Relaxed point defects in Gd2Si2O7 (P21/c)

Each is one defect in a periodic cell, named by the atoms that it adds and removes. Nearby atoms may have rearranged, and its site needn't be the most stable one. Unless it was free, the lattice is the bulk crystal's, which may come from another functional.

One Si vacancy (Gd16O56Si15), relaxed in r2SCAN:
87
Lattice="6.5605 -6.6585 0.0262 6.5605 6.6585 0.0262 15.7995 0 12.0135" pbc="T T T"
O 3.761 1.39 0.386
O 10.3 1.415 0.436
O 5.342 -0.763 0.535
O 11.855 -0.776 0.492
O 7.842 -3.452 0.633
O 7.795 3.213 0.631
Si 8.823 -2.22 1.091
Si 8.788 4.44 1.071
Si 11.303 0.459 1.341
Si 4.758 0.474 1.356
Gd 5.787 -2.666 1.745
Gd 12.35 -2.643 1.723
Gd 8.241 -5.563 1.794
O 7.829 5.508 1.816
O 7.878 -1.215 1.942
Gd 8.219 1.134 1.861
O 10.038 -2.768 1.977
O 12.481 1.385 1.979
O 5.872 1.464 2.036
O 9.984 3.866 1.972
O 3.737 0.069 2.562
O 10.345 0.076 2.591
O 13.962 -3.205 3.527
O 13.89 3.233 3.493
O 11.723 5.231 3.688
O 11.86 -1.767 4.052
O 14.261 0.664 4.121
O 7.771 0.759 4.084
O 12.733 3.065 4.099
Gd 16.07 -2.108 4.225
Gd 9.384 -2.095 4.295
Gd 11.907 0.705 4.297
O 16.443 2.259 4.293
Gd 11.946 -5.874 4.425
O 10.036 2.261 4.368
Si 12.996 -2.73 4.732
Si 8.981 1.212 5.027
Si 15.472 1.208 5.035
O 9.96 -0.035 5.448
O 16.449 -0.03 5.488
O 14.152 4.953 5.53
O 12.433 -3.956 5.599
O 13.993 -1.784 5.661
O 14.979 -4.754 6.449
O 14.898 1.964 6.409
O 16.541 -2.59 6.525
O 19.052 0.085 6.649
O 12.503 0.221 6.606
O 16.581 4.067 6.591
Si 20.1 -1.204 6.928
Si 13.476 -1.044 7.047
Si 15.956 -3.805 7.39
Si 15.94 2.833 7.376
O 19.142 -2.303 7.693
Gd 17.096 -0.716 7.671
Gd 17.005 5.982 7.702
O 12.543 -2.098 7.847
O 14.697 -0.514 7.948
Gd 19.434 2.175 7.868
O 21.229 -0.629 7.981
O 17.068 1.835 8.031
O 17.107 -4.747 8.075
Gd 12.954 2.107 8.092
O 14.96 -3.363 8.591
O 14.999 3.26 8.629
O 18.588 -0.151 9.491
O 25.112 -0.027 9.55
O 16.461 -1.533 10.021
O 23.037 -1.497 10.047
O 18.866 2.7 10.115
Gd 20.663 5.427 10.149
O 20.962 -5.52 10.206
O 18.859 -3.879 10.202
Gd 20.68 -1.207 10.156
O 21.046 1.106 10.231
Gd 16.521 2.607 10.385
Gd 23.049 2.594 10.421
Si 17.598 -0.573 10.697
Si 24.148 -0.527 10.752
Si 20.077 2.137 11.012
Si 20.076 -4.478 11.071
O 21.088 -3.275 11.497
O 16.992 0.679 11.495
O 21.051 3.377 11.458
O 23.537 0.687 11.598
O 18.573 -1.474 11.684
O 25.119 -1.458 11.714
